Relaxed structures from a DFT study of interstitial H in amorphous In-Ga oxide (In:Ga = 3:1)

They can include metastable forms and reference structures, such as a clean host or a free molecule. Learned potentials proposed many of the starting structures, and made any amorphous part.

A periodic cell (Ga18HIn54O108, charge -1), relaxed in HSE06:
181
Lattice="13.3577 0 0 0 13.3577 0 0 0 13.3577" pbc="T T T"
O 8.71 2.171 0.089
In 1.069 8.733 0.119
Ga 11.693 10.339 0.073
In 8.325 6.684 0.154
O 0.164 10.571 0.169
In 13.336 4.667 0.281
O 11.718 8.539 0.5
O 11.68 5.918 0.615
O 8.229 8.673 0.59
O 2.821 10.14 0.657
O 6.413 5.971 0.763
O 11.772 3.06 0.89
Ga 11.495 13.215 0.875
O 3.585 2.43 1.027
O 10.702 11.54 0.991
In 10.196 4.435 1.135
Ga 4.352 9.224 1.207
O 13.234 0.026 1.297
In 1.317 1.623 1.376
In 1.39 11.829 1.388
O 6.528 2.991 1.605
In 6.592 11.84 1.624
O 4.895 12.993 1.648
O 1.363 4.54 1.777
O 1.194 7.692 1.835
In 2.668 6.135 1.881
O 9.459 6.225 2.035
In 8.27 1.909 2.052
O 4.123 7.648 2.125
O 10.468 0.575 2.247
O 5.595 10.093 2.196
Ga 4.828 3.036 2.274
In 11.458 7.212 2.286
Ga 8.265 9.024 2.351
O 7.787 0.018 2.5
In 5.748 6.466 2.739
O 8.094 10.768 2.744
O 2.143 0.31 2.801
O 9.552 3.323 2.822
O 4.396 4.771 2.809
In 9.715 12.043 2.91
In 11.45 2.274 2.955
O 0.717 10.707 3.099
O 0.147 2.356 3.177
O 9.85 8.509 3.238
O 7.208 7.822 3.328
O 12.091 5.345 3.437
In 1.111 8.673 3.586
In 4.073 13.268 3.562
In 0.626 4.388 3.747
O 4.803 1.933 3.788
O 11.157 10.951 3.834
O 1.989 6.074 4.012
O 12.515 8.012 4.013
O 3.496 11.289 4.032
In 8.857 6.752 4.107
Ga 7.379 0.086 4.346
In 5.393 10.298 4.263
Ga 12.862 11.381 4.296
O 5.894 12.431 4.363
O 7.756 5.056 4.462
In 1.255 1.069 4.586
O 12.896 13.155 4.572
O 7.49 1.937 4.734
O 2.172 3.227 4.794
In 3.513 4.903 4.828
O 8.904 12.621 4.824
O 10.723 2.227 4.928
O 4.946 6.524 4.902
In 10.935 9.228 4.987
H 7.951 9.853 5.026
In 9.051 3.509 5.173
Ga 5.752 2.324 5.332
O 2.135 9.015 5.279
In 12.156 6.205 5.361
O 2.906 0.176 5.628
O 10.375 7.255 5.58
In 4.1 8.275 5.753
O 7.468 10.209 5.779
O 5.107 3.935 5.93
O 12.724 10.289 5.88
In 11.74 0.791 5.998
O 13.248 4.536 6.019
In 3.176 11.44 6.016
In 6.476 5.625 6.166
O 10.501 4.788 6.293
O 0.346 1.537 6.44
O 7.846 7.227 6.375
Ga 8.943 11.682 6.383
O 9.971 10.154 6.625
O 5.628 1.193 6.766
In 1.474 3.258 6.817
In 0.831 9.195 6.932
O 10.536 12.734 6.917
O 2.58 5.106 7.027
O 13.347 7.238 7.048
O 7.991 4.373 7.051
Ga 7.242 8.821 7.075
O 5.44 8.816 7.311
In 9.401 6.178 7.425
In 11.847 3.806 7.501
O 2.014 10.742 7.531
O 4.488 12.11 7.524
In 3.67 0.694 7.566
O 2.824 7.875 7.592
Ga 1.63 6.497 7.699
O 7.923 12.45 7.72
O 11.257 1.87 7.795
In 11.519 11.039 7.786
O 3.119 2.603 7.915
O 5.346 6.04 7.937
Ga 6.812 0.54 8.013
In 4.323 4.267 8.044
O 13.08 12.468 8.051
O 8.21 1.711 8.355
In 9.755 0.394 8.606
O 0.249 3.134 8.577
O 10.311 7.558 8.677
O 7.93 8.949 8.737
O 12.796 9.599 8.732
Ga 1.274 11.824 8.776
In 13.048 1.06 8.88
In 4.567 7.825 8.924
O 2.254 0.004 9.049
In 7.737 3.654 9.023
O 5.716 3.286 9.126
In 12.302 7.387 9.121
O 11.814 5.177 9.173
O 0.957 6.447 9.44
In 4.926 11.539 9.427
O 10 11.451 9.39
O 8.846 5.378 9.532
O 5.827 0.292 9.589
Ga 8.486 10.45 9.658
O 11.349 0.281 9.869
O 4.319 9.644 9.909
In 0.363 4.456 10.11
In 8.876 7.54 10.277
O 6.845 11.112 10.261
O 1.024 11.258 10.512
O 4.188 6.733 10.626
Ga 12.968 10.088 10.623
O 0.392 1.243 10.836
In 5.445 2.157 10.79
O 2.211 4.532 10.948
In 10.434 4.767 10.888
O 10.493 2.716 11.024
O 7.638 2.776 11.018
O 12.512 8.349 11.03
O 8.933 0.013 11.113
Ga 10.712 12.5 11.112
In 2.115 0.106 11.195
O 8.835 9.442 11.183
O 3.9 12.076 11.299
In 2.217 6.607 11.364
In 6.966 12.764 11.492
O 3.529 1.732 11.582
O 10.365 6.715 11.645
O 11.587 10.941 11.634
Ga 9.106 1.773 11.714
O 12.451 4.262 11.721
O 7.204 7.223 11.69
O 2.031 8.66 11.684
In 3.509 10.071 11.78
In 12.345 2.122 12.117
O 5.267 4.032 12.126
In 5.272 6.288 12.336
In 7.088 9.426 12.325
O 11.174 0.418 12.544
O 6.064 0.968 12.454
Ga 11.95 7.231 12.496
In 3.076 3.612 12.598
O 0.438 6.616 12.648
O 5.063 8.934 12.843
O 8.876 4.784 12.895
In 7.101 3.59 13.024
O 7.009 11.401 13.042
O 0.99 2.803 13.093
O 3.298 5.786 13.199
In 4.221 0.573 13.345
O 2.226 13.259 13.343

A periodic cell (Ga18In54O108), relaxed in r2SCAN:
180
Lattice="13.3577 0 0 0 13.3577 0 0 0 13.3577" pbc="T T T"
In 8.415 6.764 0.023
Ga 11.702 10.386 0.072
In 1.043 8.729 0.174
O 0.174 10.604 0.229
In 13.341 4.698 0.311
O 11.745 8.585 0.511
O 8.264 8.761 0.495
O 11.671 5.97 0.608
O 6.51 5.96 0.681
O 2.819 10.154 0.717
Ga 11.503 13.256 0.83
O 11.782 3.11 0.891
O 3.574 2.388 1.002
O 10.679 11.585 0.973
In 10.195 4.505 1.132
Ga 4.393 9.267 1.222
O 13.22 0.062 1.346
In 1.387 1.617 1.386
In 1.398 11.86 1.431
In 6.625 11.967 1.512
O 6.603 2.946 1.569
O 4.865 13 1.693
O 1.397 4.56 1.799
In 8.408 1.901 1.936
In 2.721 6.155 1.863
O 1.202 7.675 1.898
O 9.421 6.312 1.994
O 4.203 7.647 2.066
O 5.705 10.157 2.085
O 10.46 0.643 2.196
Ga 4.893 2.921 2.201
In 11.473 7.264 2.293
Ga 8.325 9.092 2.253
O 7.855 0.049 2.472
O 4.472 4.71 2.644
In 5.85 6.447 2.643
O 2.207 0.159 2.817
O 9.575 3.377 2.804
O 8.073 10.819 2.781
In 11.531 2.305 2.915
In 9.769 12.075 2.919
O 0.238 2.34 3.173
O 9.883 8.589 3.182
O 0.868 10.737 3.222
O 7.154 8.019 3.3
O 12.098 5.376 3.412
In 1.152 8.687 3.644
In 4.119 13.064 3.69
O 4.787 1.942 3.796
In 0.634 4.396 3.777
O 11.238 10.964 3.798
O 2.125 6.016 4.068
In 8.8 6.905 4.085
O 12.528 8.044 4.055
In 6.204 10.434 4.116
Ga 7.518 0.242 4.326
O 7.711 5.166 4.336
O 4.145 10.821 4.33
Ga 12.927 11.399 4.349
O 6.047 12.595 4.423
O 12.889 13.19 4.523
In 1.323 0.98 4.612
In 3.625 4.654 4.592
O 7.547 2.064 4.722
O 4.972 6.463 4.717
O 2.178 3.143 4.812
O 8.991 12.688 4.836
O 10.782 2.302 4.876
In 9.086 3.611 5.034
In 10.922 9.285 5.002
Ga 5.784 2.34 5.305
In 12.115 6.237 5.36
O 2.228 8.833 5.352
O 2.98 13.3 5.543
O 10.308 7.312 5.562
O 7.449 10.289 5.754
In 11.712 0.814 5.947
O 5.106 3.951 5.937
O 12.765 10.307 5.913
O 13.215 4.524 5.971
In 3.763 7.566 5.98
In 6.455 5.656 6.062
O 10.462 4.859 6.249
O 7.703 7.328 6.343
In 3.806 10.932 6.309
Ga 8.866 11.591 6.322
O 0.389 1.456 6.501
O 9.991 10.158 6.666
O 5.634 1.268 6.762
In 1.432 3.263 6.819
Ga 7.023 8.957 6.935
O 5.074 9.055 6.887
O 10.576 12.729 6.904
O 7.95 4.472 6.985
In 0.863 9.223 6.988
O 2.455 5.149 7.12
O 13.233 7.253 7.082
In 3.667 0.651 7.4
In 9.323 6.278 7.369
In 11.767 3.864 7.506
O 2.168 10.723 7.524
O 4.99 6.348 7.585
O 4.841 12.203 7.572
O 11.203 1.906 7.74
O 7.958 12.417 7.748
Ga 1.429 6.458 7.833
O 2.586 7.891 7.803
In 11.54 11.089 7.828
O 3.119 2.57 7.851
Ga 6.765 0.463 7.968
In 4.224 4.358 8.014
O 13.224 12.448 8.109
O 8.146 1.715 8.261
In 9.708 0.397 8.557
O 0.18 3.199 8.557
O 10.19 7.699 8.628
O 7.56 9.031 8.67
In 12.992 1.085 8.79
O 12.841 9.636 8.768
Ga 1.427 11.794 8.787
In 7.734 3.667 8.937
In 4.465 8.068 8.917
In 12.174 7.46 9.15
O 2.678 13.127 9.144
O 5.67 3.587 9.168
O 11.72 5.246 9.172
O 9.953 11.438 9.391
O 8.788 5.444 9.483
Ga 8.336 10.525 9.534
O 5.873 0.427 9.635
O 0.805 6.486 9.562
In 4.789 11.824 9.594
O 11.356 0.242 9.783
O 4.162 9.861 9.863
In 0.304 4.468 10.144
In 8.764 7.59 10.201
O 6.75 11.19 10.305
O 4.178 6.832 10.552
O 1.139 11.278 10.561
O 0.418 1.31 10.727
Ga 13.051 10.114 10.656
In 5.43 2.27 10.758
O 10.532 2.748 10.879
O 7.64 2.834 10.948
O 2.21 4.562 10.905
In 10.356 4.823 10.903
O 8.965 0.085 11.001
O 8.76 9.496 11.044
Ga 10.704 12.486 11.045
O 12.472 8.399 11.054
In 2.086 0.159 11.208
In 2.198 6.65 11.352
O 3.523 1.764 11.548
In 7.011 12.889 11.474
Ga 9.137 1.842 11.6
O 7.158 7.276 11.636
O 11.646 10.986 11.632
O 3.977 12.178 11.579
O 10.292 6.814 11.657
O 1.976 8.714 11.696
O 12.399 4.318 11.758
In 3.439 10.145 11.837
In 12.362 2.156 12.081
O 5.255 4.075 12.121
In 7.056 9.535 12.25
In 5.274 6.331 12.284
O 11.206 0.437 12.483
O 6.082 1.067 12.48
Ga 11.929 7.27 12.496
In 3.064 3.626 12.579
O 0.437 6.656 12.68
O 8.928 4.81 12.813
O 5.052 9.015 12.807
In 7.115 3.64 13
O 7.201 11.507 13.005
O 0.979 2.821 13.08
O 3.302 5.835 13.155
In 4.227 0.502 13.289
O 8.783 2.229 13.34
O 2.172 13.318 13.351
